Relaxed structures from a DFT study of these cases:
- trimethylgallium adsorbed on a full inhibitor layer of aniline (bound by aniline → C6H6N* + ½ H2; 2.6 per nm²) on bare Mo(110)
- the reaction [C6H5N]H* + GaMe3 → [C6H5N]GaMe2* + CH4 (GaMe3 = trimethylgallium) at a full inhibitor layer of aniline (bound by aniline → C6H6N* + ½ H2; 2.6 per nm²) on bare Mo(110)
- the reaction GaMe3 → C3H8Ga* + H* (by C-H scission; GaMe3 = trimethylgallium) at a full inhibitor layer of aniline (bound by aniline → C6H6N* + ½ H2; 2.6 per nm²) on bare Mo(110)
- the reaction GaMe3 → GaMe2* + Me* (GaMe3 = trimethylgallium) at a full inhibitor layer of aniline (bound by aniline → C6H6N* + ½ H2; 2.6 per nm²) on bare Mo(110)
- trimethylgallium adsorbed on a full inhibitor layer of aniline (bound by aniline → C6H6N* + ½ H2; 2.6 per nm²), less one molecule per cell, on bare Mo(110)
- the reaction GaMe3 → GaMe2* + Me* (GaMe3 = trimethylgallium) at a full inhibitor layer of aniline (bound by aniline → C6H6N* + ½ H2; 2.6 per nm²), less one molecule per cell, on bare Mo(110)

They can include metastable forms and reference structures, such as a clean host or a free molecule. Learned potentials proposed many of the starting structures, and made any amorphous part.

A slab (C27GaH33Mo88N4), relaxed in r2SCAN+rVV10 with the first 44 atoms held:
153
Lattice="12.9631 0 0 -6.1003 11.8623 0 0 0 25" pbc="T T F"
Mo 6.482 0 6
Mo 9.15 0.539 6
Mo 11.819 1.078 6
Mo 1.525 1.618 6
Mo 4.194 2.157 6
Mo 6.863 2.696 6
Mo 9.532 3.235 6
Mo -0.762 3.774 6
Mo 1.906 4.314 6
Mo 4.575 4.853 6
Mo 7.244 5.392 6
Mo -3.05 5.931 6
Mo -0.381 6.47 6
Mo 2.288 7.01 6
Mo 4.957 7.549 6
Mo 7.625 8.088 6
Mo -2.669 8.627 6
Mo 0 9.166 6
Mo 2.669 9.706 6
Mo 5.338 10.245 6
Mo -4.957 10.784 6
Mo -2.288 11.323 6
Mo 0 0 8.223
Mo 2.669 0.539 8.223
Mo 5.338 1.078 8.223
Mo 8.007 1.618 8.223
Mo 10.676 2.157 8.223
Mo 0.381 2.696 8.223
Mo 3.05 3.235 8.223
Mo 5.719 3.774 8.223
Mo 8.388 4.314 8.223
Mo -1.906 4.853 8.223
Mo 0.763 5.392 8.223
Mo 3.431 5.931 8.223
Mo 6.1 6.47 8.223
Mo 8.769 7.01 8.223
Mo -1.525 7.549 8.223
Mo 1.144 8.088 8.223
Mo 3.813 8.627 8.223
Mo 6.482 9.166 8.223
Mo -3.813 9.706 8.223
Mo -1.144 10.245 8.223
Mo 1.525 10.784 8.223
Mo 4.194 11.323 8.223
Mo 11.821 1.063 10.439
Mo 1.516 1.598 10.378
Mo 6.866 2.68 10.441
Mo 9.535 3.234 10.438
Mo 4.589 4.856 10.428
Mo 2.291 6.996 10.44
Mo 4.946 7.533 10.383
Mo -2.666 8.611 10.439
Mo 0.004 9.165 10.437
Mo -4.943 10.788 10.427
Mo 6.475 0.043 10.462
Mo 9.173 0.538 10.516
Mo 4.187 2.156 10.476
Mo -0.791 3.799 10.457
Mo 1.915 4.308 10.471
Mo 7.231 5.409 10.458
Mo -3.058 5.974 10.463
Mo -0.36 6.469 10.513
Mo 7.618 8.086 10.475
Mo 2.644 9.727 10.464
Mo 5.346 10.24 10.472
Mo -2.299 11.34 10.457
Mo 0.497 2.657 12.543
Mo 8.461 4.295 12.532
Mo -1.069 10.227 12.53
Mo 2.71 0.547 12.608
Mo 3.029 3.253 12.573
Mo 5.638 3.765 12.633
Mo -1.859 4.833 12.605
Mo 3.438 5.922 12.631
Mo 6.143 6.48 12.612
Mo 3.927 8.586 12.563
Mo 6.47 9.181 12.565
Mo -3.888 9.695 12.63
Mo 1.573 10.764 12.605
Mo -6.093 11.85 12.64
Mo 7.981 1.695 12.742
Mo 10.755 2.137 12.708
Mo -1.551 7.627 12.739
Mo 1.209 8.062 12.705
Mo 5.329 1.032 12.798
Mo 0.705 5.446 12.758
Mo 8.761 6.962 12.795
Mo 4.138 11.371 12.754
N 7.353 5.893 14.346
N -2.18 11.827 14.344
N -0.704 4.61 14.392
N 2.726 10.54 14.392
C 7.075 4.472 14.486
C -2.456 10.407 14.484
C -0.64 3.184 14.561
C 2.779 9.117 14.579
C 0.777 1.149 14.73
C 0.68 2.603 14.712
C 8.163 3.525 14.692
C 4.191 7.06 14.719
C -1.367 9.462 14.69
C 11.276 0.939 14.784
C 6.562 1.633 14.848
C 11.146 2.384 14.847
C 5.474 2.603 14.812
C 5.742 4.019 14.8
C 3.034 6.227 14.841
C 1.722 6.868 14.775
C -2.963 7.566 14.842
C 1.597 8.317 14.842
C -4.052 8.533 14.807
C 4.081 8.515 14.774
C -3.788 9.948 14.797
C 12.59 0.313 14.864
C 7.917 2.122 14.94
C -1.609 8.059 14.936
H 9.093 3.956 15.046
H 4.932 9.133 15.048
H -0.438 9.895 15.043
H 1.726 0.757 15.082
H 5.137 6.663 15.072
H 10.471 0.373 15.242
H 4.519 2.323 15.249
H 1.451 3.196 15.2
H -0.914 5.122 15.25
H 7.96 8.252 15.245
H 2.533 11.061 15.246
H 3.934 0.429 15.256
H 6.371 0.676 15.322
H 5.035 4.692 15.261
H 0.922 6.31 15.254
H 7.371 6.359 15.256
H -3.154 6.609 15.318
H -4.498 10.619 15.255
H 10.351 2.821 15.433
H 3.108 5.301 15.401
H 0.805 8.751 15.435
H 6.57 11.244 15.414
H -0.902 7.511 15.548
H 8.622 1.572 15.555
H 6.652 9.38 16.894
H 6.477 7.615 17.012
H 3.935 11.305 17.146
H 2.335 10.537 17.336
C 6.158 8.571 17.438
H 2.141 7.163 17.517
Ga 4.189 8.729 17.454
C 3.38 10.516 17.658
H 3.623 6.227 17.783
C 3.122 7.172 17.994
H 6.534 8.6 18.465
H 3.385 10.764 18.724
H 2.961 7.234 19.076

A slab (C27GaH33Mo88N4), relaxed in r2SCAN+rVV10 with the first 44 atoms held:
153
Lattice="12.9631 0 0 -6.1003 11.8623 0 0 0 25" pbc="T T F"
Mo 6.482 0 6
Mo 9.15 0.539 6
Mo 11.819 1.078 6
Mo 1.525 1.618 6
Mo 4.194 2.157 6
Mo 6.863 2.696 6
Mo 9.532 3.235 6
Mo -0.762 3.774 6
Mo 1.906 4.314 6
Mo 4.575 4.853 6
Mo 7.244 5.392 6
Mo -3.05 5.931 6
Mo -0.381 6.47 6
Mo 2.288 7.01 6
Mo 4.957 7.549 6
Mo 7.625 8.088 6
Mo -2.669 8.627 6
Mo 0 9.166 6
Mo 2.669 9.706 6
Mo 5.338 10.245 6
Mo -4.957 10.784 6
Mo -2.288 11.323 6
Mo 0 0 8.223
Mo 2.669 0.539 8.223
Mo 5.338 1.078 8.223
Mo 8.007 1.618 8.223
Mo 10.676 2.157 8.223
Mo 0.381 2.696 8.223
Mo 3.05 3.235 8.223
Mo 5.719 3.774 8.223
Mo 8.388 4.314 8.223
Mo -1.906 4.853 8.223
Mo 0.763 5.392 8.223
Mo 3.431 5.931 8.223
Mo 6.1 6.47 8.223
Mo 8.769 7.01 8.223
Mo -1.525 7.549 8.223
Mo 1.144 8.088 8.223
Mo 3.813 8.627 8.223
Mo 6.482 9.166 8.223
Mo -3.813 9.706 8.223
Mo -1.144 10.245 8.223
Mo 1.525 10.784 8.223
Mo 4.194 11.323 8.223
Mo 11.827 1.06 10.437
Mo 1.541 1.595 10.379
Mo 6.869 2.69 10.445
Mo 9.549 3.231 10.41
Mo -0.794 3.804 10.439
Mo 2.268 7.019 10.425
Mo 4.919 7.551 10.429
Mo -2.674 8.612 10.448
Mo -0.008 9.174 10.414
Mo 2.673 9.735 10.446
Mo -4.932 10.783 10.44
Mo 6.477 0.01 10.457
Mo 9.178 0.524 10.488
Mo 4.213 2.157 10.509
Mo 1.919 4.323 10.471
Mo 4.571 4.864 10.463
Mo 7.204 5.401 10.481
Mo 9.885 5.951 10.474
Mo -0.392 6.466 10.475
Mo 7.607 8.077 10.488
Mo 5.37 10.251 10.463
Mo -2.29 11.332 10.47
Mo 0.494 2.67 12.457
Mo 1.178 8.096 12.526
Mo 3.896 8.617 12.518
Mo 2.73 0.557 12.647
Mo 8.036 1.623 12.586
Mo 2.996 3.294 12.649
Mo 8.47 4.258 12.566
Mo -1.855 4.814 12.605
Mo 6.444 9.159 12.573
Mo -1.092 10.261 12.589
Mo 1.594 10.685 12.64
Mo 5.349 1.089 12.708
Mo 10.761 2.128 12.7
Mo 0.711 5.46 12.72
Mo 3.343 5.951 12.681
Mo 6.091 6.489 12.668
Mo -1.571 7.6 12.709
Mo -3.89 9.669 12.651
Mo 4.187 11.338 12.712
Mo -6.067 11.845 12.659
Mo 5.64 3.776 12.791
Mo 8.729 6.971 12.81
N -2.019 11.649 14.301
N -0.592 4.629 14.353
N 7.323 5.961 14.361
C 1.719 6.805 14.364
N 2.838 10.969 14.413
C -0.473 3.213 14.523
C 7.25 4.517 14.466
C -2.343 10.252 14.51
C 0.951 1.173 14.645
C 0.843 2.631 14.599
H 2.797 6.826 14.644
H 1.423 7.886 14.564
H 8.678 0.041 14.711
C 5.895 2.401 14.705
C -1.278 9.269 14.715
C 11.463 0.98 14.842
C 7.122 1.644 14.844
C 11.335 2.416 14.837
C 8.453 3.771 14.768
C -2.97 7.461 14.836
C -4.026 8.469 14.818
C -3.701 9.875 14.81
C 12.768 0.352 14.872
C 8.351 2.329 14.913
C 5.991 3.867 14.923
C -1.594 7.884 14.927
H 1.912 0.795 14.998
H 1.642 3.238 15.005
Ga 3.957 4.677 15.002
H -0.31 9.611 15.06
H 4.417 0.216 15.166
H 5.032 1.999 15.227
H 9.276 4.293 15.246
H -0.774 5.135 15.22
H 1.241 6.253 15.18
H 10.68 0.418 15.336
H 7.055 0.662 15.297
H 7.235 6.426 15.267
H -3.198 6.503 15.291
H 7.983 8.225 15.276
H 5.088 9.823 15.276
H -4.347 10.578 15.314
H 9.158 1.809 15.403
H 10.567 2.904 15.414
H 6.768 11.285 15.42
H -0.886 7.279 15.481
C 3.024 10.246 15.629
H 4.885 7.066 15.66
H 5.767 4.185 15.945
C 4.278 9.758 15.998
H 3.12 2.345 16.165
C 4.399 6.246 16.188
H 0.999 10.541 16.286
C 3.327 3.381 16.435
C 1.976 10.153 16.554
H 3.498 6.638 16.663
H 2.426 3.791 16.9
H 5.062 5.898 16.989
H 4.115 3.387 17.196
C 4.486 9.227 17.266
H 5.471 8.865 17.536
C 2.184 9.609 17.813
C 3.446 9.154 18.181
H 1.358 9.553 18.513
H 3.613 8.74 19.168

A slab (C27GaH33Mo88N4), relaxed in r2SCAN+rVV10 with the first 44 atoms held:
153
Lattice="12.9631 0 0 -6.1003 11.8623 0 0 0 25" pbc="T T F"
Mo 6.482 0 6
Mo 9.15 0.539 6
Mo 11.819 1.078 6
Mo 1.525 1.618 6
Mo 4.194 2.157 6
Mo 6.863 2.696 6
Mo 9.532 3.235 6
Mo -0.762 3.774 6
Mo 1.906 4.314 6
Mo 4.575 4.853 6
Mo 7.244 5.392 6
Mo -3.05 5.931 6
Mo -0.381 6.47 6
Mo 2.288 7.01 6
Mo 4.957 7.549 6
Mo 7.625 8.088 6
Mo -2.669 8.627 6
Mo 0 9.166 6
Mo 2.669 9.706 6
Mo 5.338 10.245 6
Mo -4.957 10.784 6
Mo -2.288 11.323 6
Mo 0 0 8.223
Mo 2.669 0.539 8.223
Mo 5.338 1.078 8.223
Mo 8.007 1.618 8.223
Mo 10.676 2.157 8.223
Mo 0.381 2.696 8.223
Mo 3.05 3.235 8.223
Mo 5.719 3.774 8.223
Mo 8.388 4.314 8.223
Mo -1.906 4.853 8.223
Mo 0.763 5.392 8.223
Mo 3.431 5.931 8.223
Mo 6.1 6.47 8.223
Mo 8.769 7.01 8.223
Mo -1.525 7.549 8.223
Mo 1.144 8.088 8.223
Mo 3.813 8.627 8.223
Mo 6.482 9.166 8.223
Mo -3.813 9.706 8.223
Mo -1.144 10.245 8.223
Mo 1.525 10.784 8.223
Mo 4.194 11.323 8.223
Mo 11.826 1.061 10.437
Mo 1.544 1.597 10.376
Mo 6.877 2.693 10.449
Mo 9.545 3.227 10.417
Mo -0.791 3.803 10.441
Mo 2.286 7.029 10.441
Mo 4.92 7.538 10.415
Mo -0.016 9.16 10.398
Mo 2.673 9.734 10.447
Mo -4.939 10.779 10.436
Mo 6.489 0.012 10.463
Mo 9.195 0.549 10.454
Mo 4.215 2.158 10.508
Mo 1.923 4.328 10.471
Mo 4.576 4.866 10.462
Mo 7.208 5.395 10.484
Mo 9.885 5.949 10.473
Mo -0.388 6.467 10.474
Mo 7.601 8.072 10.487
Mo -2.678 8.609 10.454
Mo 5.344 10.242 10.482
Mo -2.294 11.327 10.474
Mo 0.506 2.675 12.452
Mo 1.144 8.121 12.519
Mo 1.512 10.808 12.513
Mo 8.064 1.573 12.634
Mo 3.002 3.3 12.644
Mo 8.481 4.251 12.568
Mo -1.846 4.815 12.603
Mo 3.835 8.693 12.636
Mo 6.451 9.15 12.565
Mo -1.133 10.278 12.615
Mo -6.045 11.852 12.649
Mo 2.731 0.555 12.651
Mo 5.347 1.117 12.698
Mo 10.761 2.106 12.701
Mo 0.717 5.472 12.725
Mo 3.348 5.996 12.69
Mo 6.082 6.483 12.658
Mo -1.571 7.594 12.702
Mo -3.899 9.655 12.653
Mo 4.225 11.313 12.714
Mo 5.651 3.769 12.791
Mo 8.723 6.957 12.814
N -2.019 11.615 14.31
N -0.588 4.636 14.353
N 7.308 5.948 14.367
C 1.718 6.812 14.362
C -0.474 3.219 14.517
C 7.252 4.501 14.471
H 1.398 7.892 14.545
N 3.713 9.879 14.454
C 0.84 2.635 14.596
H 2.797 6.856 14.641
C -2.334 10.231 14.558
C 0.94 1.181 14.658
C 5.931 2.36 14.711
H 2.723 10.022 14.661
C 11.445 0.986 14.81
C 11.33 2.426 14.826
C 8.462 3.762 14.773
C -2.928 7.433 14.831
C -3.994 8.425 14.809
C -1.264 9.266 14.761
C -3.698 9.84 14.811
C 12.755 0.364 14.859
C 7.17 1.619 14.885
C 8.379 2.323 14.947
C 6 3.835 14.921
C -1.558 7.873 14.929
H 1.894 0.794 15.016
H 1.638 3.243 15.001
Ga 3.934 4.638 15.007
H 6.1 8.803 14.993
H 4.52 0.18 15.127
H -0.298 9.626 15.098
H 5.065 1.958 15.231
H 9.287 4.299 15.233
H -0.775 5.136 15.223
H 1.253 6.267 15.189
H 10.65 0.427 15.292
H 7.135 0.618 15.301
H 7.228 6.408 15.279
H -3.149 6.47 15.279
H 8.029 8.155 15.269
H -4.36 10.523 15.326
H 9.199 1.797 15.404
H 10.569 2.919 15.409
H 6.749 11.287 15.384
H -0.84 7.257 15.455
C 4.372 9.85 15.697
H 4.671 7.069 15.81
H 5.755 4.16 15.935
C 5.642 9.293 15.857
H 3.137 2.248 16.102
C 4.27 6.171 16.274
C 3.34 3.277 16.401
H 2.755 10.827 16.724
H 3.336 6.435 16.778
C 3.746 10.39 16.83
H 2.444 3.666 16.893
H 4.971 5.841 17.048
H 4.14 3.268 17.148
C 6.274 9.295 17.092
H 7.261 8.856 17.193
C 4.375 10.387 18.065
C 5.649 9.847 18.205
H 3.869 10.815 18.923
H 6.144 9.847 19.167

A slab (C27GaH33Mo88N4), relaxed in r2SCAN+rVV10 with the first 44 atoms held:
153
Lattice="12.9631 0 0 -6.1003 11.8623 0 0 0 25" pbc="T T F"
Mo 6.482 0 6
Mo 9.15 0.539 6
Mo 11.819 1.078 6
Mo 1.525 1.618 6
Mo 4.194 2.157 6
Mo 6.863 2.696 6
Mo 9.532 3.235 6
Mo -0.762 3.774 6
Mo 1.906 4.314 6
Mo 4.575 4.853 6
Mo 7.244 5.392 6
Mo -3.05 5.931 6
Mo -0.381 6.47 6
Mo 2.288 7.01 6
Mo 4.957 7.549 6
Mo 7.625 8.088 6
Mo -2.669 8.627 6
Mo 0 9.166 6
Mo 2.669 9.706 6
Mo 5.338 10.245 6
Mo -4.957 10.784 6
Mo -2.288 11.323 6
Mo 0 0 8.223
Mo 2.669 0.539 8.223
Mo 5.338 1.078 8.223
Mo 8.007 1.618 8.223
Mo 10.676 2.157 8.223
Mo 0.381 2.696 8.223
Mo 3.05 3.235 8.223
Mo 5.719 3.774 8.223
Mo 8.388 4.314 8.223
Mo -1.906 4.853 8.223
Mo 0.763 5.392 8.223
Mo 3.431 5.931 8.223
Mo 6.1 6.47 8.223
Mo 8.769 7.01 8.223
Mo -1.525 7.549 8.223
Mo 1.144 8.088 8.223
Mo 3.813 8.627 8.223
Mo 6.482 9.166 8.223
Mo -3.813 9.706 8.223
Mo -1.144 10.245 8.223
Mo 1.525 10.784 8.223
Mo 4.194 11.323 8.223
Mo 11.817 1.057 10.432
Mo 1.513 1.599 10.374
Mo 6.862 2.688 10.447
Mo 9.535 3.232 10.432
Mo 4.587 4.865 10.436
Mo 4.925 7.55 10.428
Mo -2.668 8.609 10.438
Mo -0.003 9.174 10.411
Mo -4.932 10.785 10.426
Mo 6.488 0.035 10.475
Mo 9.166 0.534 10.519
Mo 4.196 2.143 10.47
Mo -0.798 3.791 10.451
Mo 1.914 4.31 10.471
Mo 7.228 5.419 10.453
Mo -3.047 5.965 10.479
Mo -0.371 6.461 10.486
Mo 2.275 7.016 10.46
Mo 7.618 8.08 10.482
Mo 2.671 9.727 10.466
Mo 5.353 10.24 10.468
Mo -2.298 11.348 10.464
Mo 0.475 2.655 12.519
Mo 8.471 4.307 12.536
Mo -1.062 10.231 12.528
Mo 2.723 0.561 12.636
Mo 2.998 3.248 12.57
Mo 5.675 3.795 12.618
Mo -1.829 4.808 12.608
Mo 6.113 6.48 12.646
Mo 1.205 8.065 12.576
Mo 3.9 8.622 12.6
Mo 6.457 9.159 12.554
Mo -3.87 9.697 12.633
Mo 1.572 10.691 12.628
Mo -6.079 11.836 12.609
Mo 7.985 1.711 12.706
Mo 10.743 2.129 12.708
Mo 0.699 5.429 12.732
Mo 3.407 5.938 12.664
Mo -1.549 7.615 12.707
Mo 4.15 11.396 12.747
Mo 5.346 1.054 12.782
Mo 8.753 6.98 12.813
H 3.407 4.525 13.861
C 1.756 6.638 14.318
N -2.108 11.821 14.34
N 7.32 6.001 14.381
N 2.74 10.969 14.446
C 7.099 4.577 14.528
C -2.369 10.395 14.485
H 2.842 6.512 14.622
H 1.535 7.696 14.643
H 4.662 9.101 14.551
C 0.778 1.056 14.678
C 0.706 2.508 14.697
C -0.573 3.142 14.691
C 8.205 3.669 14.727
N -0.583 4.568 14.675
C -1.286 9.436 14.696
C 12.57 0.257 14.834
C 11.274 0.926 14.796
C 6.628 1.73 14.822
C 5.523 2.679 14.812
C 5.778 4.088 14.808
C -2.923 7.564 14.831
C -4.004 8.543 14.806
C -3.712 9.954 14.791
C 7.98 2.246 14.914
C 11.191 2.375 14.873
C -1.566 8.041 14.904
H 2.42 11.825 14.888
H 1.722 0.654 15.034
H 1.55 3.055 15.091
H 9.117 4.105 15.121
H -0.328 9.804 15.054
H 4.567 2.376 15.227
H 5.031 4.776 15.177
H -1.389 4.934 15.183
H 4.018 0.424 15.251
H 10.482 0.395 15.308
H 6.453 0.772 15.304
H 7.255 6.486 15.276
H -3.122 6.613 15.317
H 8.013 8.283 15.269
C 3.876 9.006 15.338
H -4.399 10.63 15.278
H 10.386 2.826 15.438
C 2.896 9.996 15.446
H 6.529 11.172 15.359
H -0.84 7.46 15.451
H 8.672 1.722 15.566
Ga 0.95 5.541 15.85
H 3.085 3.984 16.047
H 4.824 7.298 16.209
C 4.05 8.05 16.332
C 2.095 10.007 16.598
C 2.325 4.395 16.713
H 1.33 10.77 16.705
H -1.236 6.168 17.194
H 1.872 3.577 17.277
C -0.162 6.342 17.3
H 2.832 5.046 17.433
H -0.016 7.417 17.416
C 3.251 8.068 17.468
C 2.281 9.06 17.595
H 0.16 5.861 18.228
H 3.389 7.334 18.252
H 1.657 9.093 18.482

A slab (C27GaH33Mo88N4), relaxed in r2SCAN+rVV10 with the first 44 atoms held:
153
Lattice="12.9631 0 0 -6.1003 11.8623 0 0 0 25" pbc="T T F"
Mo 6.482 0 6
Mo 9.15 0.539 6
Mo 11.819 1.078 6
Mo 1.525 1.618 6
Mo 4.194 2.157 6
Mo 6.863 2.696 6
Mo 9.532 3.235 6
Mo -0.762 3.774 6
Mo 1.906 4.314 6
Mo 4.575 4.853 6
Mo 7.244 5.392 6
Mo -3.05 5.931 6
Mo -0.381 6.47 6
Mo 2.288 7.01 6
Mo 4.957 7.549 6
Mo 7.625 8.088 6
Mo -2.669 8.627 6
Mo 0 9.166 6
Mo 2.669 9.706 6
Mo 5.338 10.245 6
Mo -4.957 10.784 6
Mo -2.288 11.323 6
Mo 0 0 8.223
Mo 2.669 0.539 8.223
Mo 5.338 1.078 8.223
Mo 8.007 1.618 8.223
Mo 10.676 2.157 8.223
Mo 0.381 2.696 8.223
Mo 3.05 3.235 8.223
Mo 5.719 3.774 8.223
Mo 8.388 4.314 8.223
Mo -1.906 4.853 8.223
Mo 0.763 5.392 8.223
Mo 3.431 5.931 8.223
Mo 6.1 6.47 8.223
Mo 8.769 7.01 8.223
Mo -1.525 7.549 8.223
Mo 1.144 8.088 8.223
Mo 3.813 8.627 8.223
Mo 6.482 9.166 8.223
Mo -3.813 9.706 8.223
Mo -1.144 10.245 8.223
Mo 1.525 10.784 8.223
Mo 4.194 11.323 8.223
Mo 11.819 1.056 10.435
Mo 1.514 1.6 10.376
Mo 9.535 3.218 10.418
Mo -0.796 3.789 10.444
Mo 4.595 4.874 10.422
Mo 2.285 7.02 10.449
Mo 4.94 7.557 10.427
Mo 0.005 9.163 10.393
Mo -4.928 10.79 10.423
Mo 9.164 0.52 10.493
Mo 4.199 2.156 10.479
Mo 6.862 2.683 10.474
Mo 1.916 4.317 10.456
Mo 7.241 5.417 10.495
Mo 9.893 5.922 10.488
Mo -0.361 6.447 10.455
Mo 7.635 8.089 10.491
Mo -2.663 8.596 10.46
Mo 2.674 9.73 10.464
Mo 5.357 10.25 10.459
Mo -2.294 11.349 10.498
Mo 0.356 11.856 10.488
Mo 0.467 2.67 12.515
Mo 2.99 3.269 12.537
Mo 6.462 9.206 12.544
Mo 2.707 0.575 12.629
Mo 7.918 1.682 12.611
Mo 8.478 4.256 12.645
Mo -1.85 4.824 12.604
Mo 3.399 6 12.607
Mo -1.571 7.57 12.6
Mo 1.214 8.068 12.553
Mo 3.899 8.654 12.603
Mo -1.034 10.153 12.644
Mo -6.095 11.855 12.603
Mo 10.732 2.143 12.678
Mo 5.661 3.857 12.682
Mo 0.709 5.443 12.726
Mo 6.134 6.518 12.653
Mo -3.841 9.725 12.678
Mo 1.553 10.708 12.653
Mo 4.128 11.431 12.745
Mo 5.326 1.146 12.83
Mo 8.773 7.084 12.87
H 3.821 4.495 13.655
C 1.81 6.634 14.293
N 3.874 0.325 14.414
N 7.28 6.298 14.454
H 4.657 9.172 14.508
N 2.731 11.045 14.46
C 7.123 4.882 14.619
H 2.899 6.471 14.578
H 1.651 7.711 14.593
C -2.365 10.765 14.582
C 0.697 1.076 14.693
C 0.707 2.53 14.705
C 8.137 2.629 14.715
C -0.534 3.22 14.696
N -0.514 4.638 14.669
C -1.244 8.56 14.696
C 12.45 0.336 14.837
C 11.191 1.068 14.829
C 6.81 1.993 14.776
C 8.301 4.083 14.815
C -2.537 7.866 14.781
C -1.153 10.011 14.805
C -3.642 10.129 14.845
H 8.487 0.026 14.909
C 11.198 2.512 14.859
C 5.663 2.881 14.88
C 5.838 4.3 14.888
C -3.734 8.692 14.857
H 1.605 0.629 15.068
H 1.582 3.037 15.085
H -1.346 5.02 15.121
H -0.411 8.023 15.131
H 8.901 2.05 15.218
H 3.673 0.851 15.266
H 4.758 2.51 15.344
H 5.045 4.938 15.255
H 7.034 6.827 15.29
C 3.878 9.067 15.304
H -4.451 10.687 15.29
H 10.38 0.592 15.364
H 6.757 1.08 15.369
H 10.411 3.043 15.374
H 9.099 4.518 15.41
H -2.544 6.954 15.369
H 8.37 8.292 15.38
H -0.352 10.468 15.374
H 6.373 11.243 15.353
C 2.917 10.073 15.456
Ga 0.969 5.623 15.848
H 3.075 4.066 16.01
H 4.831 7.341 16.135
C 4.074 8.105 16.289
C 2.173 10.097 16.643
C 2.326 4.455 16.704
H 1.433 10.879 16.791
H -1.239 6.497 16.987
H 1.885 3.617 17.249
C -0.167 6.547 17.189
H 0.094 7.601 17.295
H 2.849 5.081 17.434
C 3.322 8.13 17.455
C 2.379 9.141 17.628
H 0.01 6.062 18.153
H 3.476 7.388 18.228
H 1.796 9.184 18.54

A slab (C24H24Mo88N4), relaxed in r2SCAN+rVV10 with the first 44 atoms held:
140
Lattice="12.9631 0 0 -6.1003 11.8623 0 0 0 22.5" pbc="T T F"
Mo 6.482 0 6
Mo 9.15 0.539 6
Mo 11.819 1.078 6
Mo 1.525 1.618 6
Mo 4.194 2.157 6
Mo 6.863 2.696 6
Mo 9.532 3.235 6
Mo -0.762 3.774 6
Mo 1.906 4.314 6
Mo 4.575 4.853 6
Mo 7.244 5.392 6
Mo -3.05 5.931 6
Mo -0.381 6.47 6
Mo 2.288 7.01 6
Mo 4.957 7.549 6
Mo 7.625 8.088 6
Mo -2.669 8.627 6
Mo 0 9.166 6
Mo 2.669 9.706 6
Mo 5.338 10.245 6
Mo -4.957 10.784 6
Mo -2.288 11.323 6
Mo 0 0 8.223
Mo 2.669 0.539 8.223
Mo 5.338 1.078 8.223
Mo 8.007 1.618 8.223
Mo 10.676 2.157 8.223
Mo 0.381 2.696 8.223
Mo 3.05 3.235 8.223
Mo 5.719 3.774 8.223
Mo 8.388 4.314 8.223
Mo -1.906 4.853 8.223
Mo 0.763 5.392 8.223
Mo 3.431 5.931 8.223
Mo 6.1 6.47 8.223
Mo 8.769 7.01 8.223
Mo -1.525 7.549 8.223
Mo 1.144 8.088 8.223
Mo 3.813 8.627 8.223
Mo 6.482 9.166 8.223
Mo -3.813 9.706 8.223
Mo -1.144 10.245 8.223
Mo 1.525 10.784 8.223
Mo 4.194 11.323 8.223
Mo 1.524 1.592 10.379
Mo 9.539 3.221 10.42
Mo -0.799 3.796 10.448
Mo 1.907 4.306 10.441
Mo 4.58 4.875 10.434
Mo 4.966 7.556 10.391
Mo 0.02 9.138 10.428
Mo -4.938 10.79 10.43
Mo 6.451 0 10.475
Mo 9.173 0.527 10.482
Mo 11.82 1.062 10.45
Mo 4.198 2.157 10.482
Mo 6.863 2.678 10.464
Mo 7.244 5.414 10.483
Mo 9.879 5.928 10.478
Mo -0.37 6.453 10.467
Mo 2.287 7.01 10.466
Mo 7.636 8.097 10.494
Mo -2.666 8.597 10.46
Mo 2.659 9.733 10.455
Mo 5.356 10.253 10.478
Mo -2.29 11.333 10.485
Mo 0.477 2.664 12.517
Mo 3.415 5.904 12.522
Mo 3.861 8.608 12.546
Mo 12.955 0.01 12.643
Mo 2.706 0.567 12.605
Mo 7.93 1.676 12.617
Mo 3.005 3.294 12.56
Mo 8.467 4.26 12.649
Mo -1.876 4.831 12.622
Mo 6.125 6.516 12.616
Mo -1.566 7.564 12.607
Mo 6.441 9.217 12.572
Mo -1.061 10.188 12.622
Mo 1.532 10.786 12.595
Mo 10.726 2.142 12.683
Mo 5.649 3.851 12.658
Mo 0.741 5.435 12.693
Mo 1.239 8.045 12.671
Mo -3.845 9.723 12.679
Mo 5.316 1.132 12.833
Mo 8.742 7.07 12.847
Mo 4.145 11.389 12.772
N 3.861 0.295 14.403
N -0.552 4.739 14.358
N 7.207 6.3 14.435
H 3.963 8.502 14.431
N 2.77 10.932 14.448
C -0.533 3.323 14.576
C 7.032 4.883 14.583
C 2.772 8.512 14.576
C -2.378 10.735 14.576
C 0.725 1.197 14.729
C 8.082 2.64 14.723
C 0.737 2.657 14.694
C -1.231 8.537 14.74
C 6.754 1.998 14.76
C 5.589 2.87 14.84
C 8.216 4.094 14.815
C 5.734 4.3 14.839
C -2.513 7.844 14.797
C -1.168 9.988 14.792
C -3.652 10.097 14.845
C 12.483 0.45 14.885
C 11.218 1.168 14.888
C 11.208 2.604 14.853
C -3.723 8.657 14.852
H 2.72 6.369 14.976
H 2.545 11.749 15.01
H 1.638 0.741 15.085
H 1.578 3.203 15.119
C 2.38 9.791 15.134
H 8.846 2.078 15.248
H 4.937 4.923 15.226
H -0.728 5.296 15.193
H -0.391 8.017 15.188
H 3.675 0.816 15.261
H 6.703 1.082 15.347
H 4.691 2.488 15.313
H 10.411 3.159 15.324
H 6.912 6.83 15.253
H -2.527 6.904 15.342
C 2.334 7.342 15.285
H -0.35 10.475 15.306
H -4.461 10.66 15.289
H 10.408 0.683 15.418
H 9.003 4.547 15.411
H 8.378 8.239 15.357
H 6.42 11.355 15.395
C 1.688 9.845 16.346
C 1.604 7.427 16.465
H 1.44 10.814 16.771
H 1.308 6.522 16.982
C 1.306 8.677 17.004
H 0.772 8.747 17.944
